Relaxed structures: P-3m1 Sb2Te(0001) on P4/nmm CuMnAs(100)

3 cells of Sb2Te(0001) on 2 of CuMnAs(100), with [01-10] along [011]; the film is strained by +1.1% and −3.2% in the plane and +1.9% along its normal. The learned potential PET-MAD placed the film on the substrate, for up to three pairs of terminations. DFT then relaxed up to 6 Å on each side of the interface, with the rest of the substrate held and the rest of the film rigid, and the same atoms of each slab alone.

The interface (14 As, 14 Cu, 14 Mn, 18 Sb and 9 Te atoms), relaxed in r2SCAN+rVV10:
69
Lattice="3.7767 6.2691 0 -3.7767 6.2691 0 0 0 44.8" pbc="T T F"
Mn 0 2.13 7.206
As 0 4.614 7.206
Cu -1.888 6.269 7.206
Cu 1.888 6.269 7.206
Mn 0 8.399 7.206
As 0 10.883 7.206
Cu 0 0 9.094
Mn -1.888 4.139 9.094
Mn 1.888 4.139 9.094
Cu 0 6.269 9.094
As -1.888 7.924 9.094
As 1.888 7.924 9.094
Mn 0 2.13 10.982
As 0 4.614 10.982
Cu -1.888 6.269 10.982
Cu 1.888 6.269 10.982
Mn 0 8.399 10.982
As 0 10.883 10.982
Cu 0 0 12.871
Mn -1.888 4.139 12.871
Mn 1.888 4.139 12.871
Cu 0 6.269 12.871
As -1.888 7.924 12.871
As 1.888 7.924 12.871
Mn 0.004 2.129 14.761
As 0 4.62 14.761
Cu -1.887 6.265 14.768
Cu 1.89 6.252 14.757
Mn 0 8.398 14.762
As 0.003 10.889 14.761
Cu 0.01 6.274 16.65
As -1.884 7.937 16.63
As 1.893 7.928 16.605
Mn -1.889 4.15 16.723
Mn 1.894 4.161 16.75
Cu 3.772 6.275 16.654
Cu -1.888 6.194 18.448
Mn -0.058 2.161 18.51
Cu 1.888 6.158 18.514
Mn 0.077 8.429 18.501
As -0.019 4.67 18.55
As 0.02 10.937 18.555
Te -1.866 8.04 20.315
Te 1.894 7.833 20.433
Te -1.627 4.933 22.193
Sb -1.778 9.483 22.913
Sb 0.99 9.069 23.616
Sb -2.629 6.89 24.03
Te -0.443 10.619 25.674
Te -0.477 6.528 25.883
Te -0.463 2.401 26.075
Sb -1.774 4.459 27.821
Sb 2.002 6.549 27.821
Sb -1.774 8.638 27.821
Te 0.73 4.462 29.535
Te -3.047 6.551 29.535
Te 0.73 8.641 29.535
Sb -0.479 2.372 32.165
Sb -0.479 6.551 32.165
Sb -0.479 10.73 32.165
Sb -1.769 4.464 33.697
Sb 2.008 6.554 33.697
Sb -1.769 8.643 33.697
Sb 0.699 4.462 36.034
Sb -3.078 6.551 36.034
Sb 0.699 8.641 36.034
Sb -0.594 2.371 37.57
Sb -0.594 6.55 37.57
Sb -0.594 10.73 37.57

The strained slab of P-3m1 Sb2Te(0001) alone (18 Sb and 9 Te atoms), relaxed in r2SCAN+rVV10:
27
Lattice="3.7767 6.2691 0 -3.7767 6.2691 0 0 0 28.8" pbc="T T F"
Te -1.629 4.472 6.703
Te 2.148 6.561 6.703
Te -1.629 8.651 6.703
Sb 0.893 4.471 8.389
Sb -2.884 6.561 8.389
Sb 0.893 8.651 8.389
Te -0.439 2.381 10.376
Te -0.438 6.561 10.376
Te -0.438 10.74 10.376
Sb -1.756 4.47 12.339
Sb 2.021 6.559 12.339
Sb -1.756 8.649 12.339
Te 0.749 4.472 14.053
Te -3.028 6.562 14.053
Te 0.749 8.652 14.053
Sb -0.46 2.382 16.683
Sb -0.46 6.561 16.683
Sb -0.46 10.741 16.683
Sb -1.75 4.475 18.215
Sb 2.026 6.564 18.215
Sb -1.75 8.654 18.215
Sb 0.718 4.472 20.552
Sb -3.059 6.562 20.552
Sb 0.718 8.652 20.552
Sb -0.575 2.381 22.088
Sb -0.575 6.561 22.088
Sb -0.575 10.74 22.088

The interface (14 As, 14 Cu, 14 Mn, 18 Sb and 9 Te atoms), relaxed in r2SCAN+rVV10:
69
Lattice="3.7767 6.2691 0 -3.7767 6.2691 0 0 0 43.2" pbc="T T F"
Mn 0 2.13 7.121
As 0 4.614 7.121
Cu -1.888 6.269 7.121
Cu 1.888 6.269 7.121
Mn 0 8.399 7.121
As 0 10.883 7.121
Cu 0 0 9.009
Mn -1.888 4.139 9.009
Mn 1.888 4.139 9.009
Cu 0 6.269 9.009
As -1.888 7.924 9.009
As 1.888 7.924 9.009
Mn 0 2.13 10.897
As 0 4.614 10.897
Cu -1.888 6.269 10.897
Cu 1.888 6.269 10.897
Mn 0 8.399 10.897
As 0 10.883 10.897
Cu 0 0 12.786
Mn -1.888 4.139 12.786
Mn 1.888 4.139 12.786
Cu 0 6.269 12.786
As -1.888 7.924 12.786
As 1.888 7.924 12.786
Mn 0.001 2.116 14.675
As 0.002 4.602 14.654
Cu -1.886 6.258 14.679
Cu 1.883 6.256 14.666
Mn -0.003 8.391 14.671
As 0.001 10.876 14.651
Cu -0.01 6.248 16.532
As 1.875 7.912 16.536
Cu -0.003 12.529 16.517
Mn -1.894 4.131 16.605
Mn 1.898 4.121 16.57
As -1.879 7.897 16.579
Mn 0.005 2.081 18.369
As 0.03 4.569 18.365
Cu -1.874 6.219 18.378
Cu 1.851 6.226 18.364
Mn -0.004 8.39 18.424
As -0.035 10.929 18.387
Sb 2.003 7.682 20.613
Sb -1.731 9.619 20.766
Sb -1.706 5.71 20.904
Sb 0.861 5.573 22.266
Sb 0.777 9.753 22.261
Sb 0.8 1.428 22.503
Sb -0.569 3.472 24.647
Sb 3.215 5.553 24.64
Sb -0.609 7.643 24.592
Sb 1.928 3.47 26.18
Sb -1.849 5.559 26.18
Sb 1.928 7.649 26.18
Te 0.721 1.38 28.808
Te 0.721 5.559 28.808
Te 0.721 9.738 28.808
Sb -0.55 3.47 30.523
Sb 3.227 5.56 30.523
Sb -0.55 7.65 30.523
Te 1.903 3.47 32.465
Te -1.874 5.56 32.465
Te 1.903 7.65 32.465
Sb 0.604 1.382 34.45
Sb 0.604 5.561 34.45
Sb 0.604 9.74 34.45
Te -0.687 3.47 36.146
Te 3.09 5.56 36.146
Te -0.687 7.649 36.146

The strained slab of P-3m1 Sb2Te(0001) alone (18 Sb and 9 Te atoms), relaxed in r2SCAN+rVV10:
27
Lattice="3.7767 6.2691 0 -3.7767 6.2691 0 0 0 28.8" pbc="T T F"
Sb 2.073 3.444 6.716
Sb -1.704 5.534 6.716
Sb 2.073 7.625 6.714
Sb 0.784 1.356 8.249
Sb 0.786 5.538 8.248
Sb 0.786 9.715 8.248
Sb -0.532 3.443 10.586
Sb 3.245 5.531 10.585
Sb -0.533 7.624 10.585
Sb 1.953 3.444 12.119
Sb -1.824 5.534 12.119
Sb 1.953 7.623 12.119
Te 0.746 1.354 14.748
Te 0.746 5.533 14.748
Te 0.746 9.713 14.748
Sb -0.525 3.445 16.463
Sb 3.252 5.534 16.463
Sb -0.525 7.624 16.463
Te 1.927 3.445 18.405
Te -1.849 5.534 18.405
Te 1.927 7.624 18.405
Sb 0.629 1.356 20.389
Sb 0.629 5.535 20.389
Sb 0.629 9.714 20.389
Te -0.662 3.444 22.086
Te 3.114 5.534 22.086
Te -0.662 7.623 22.086
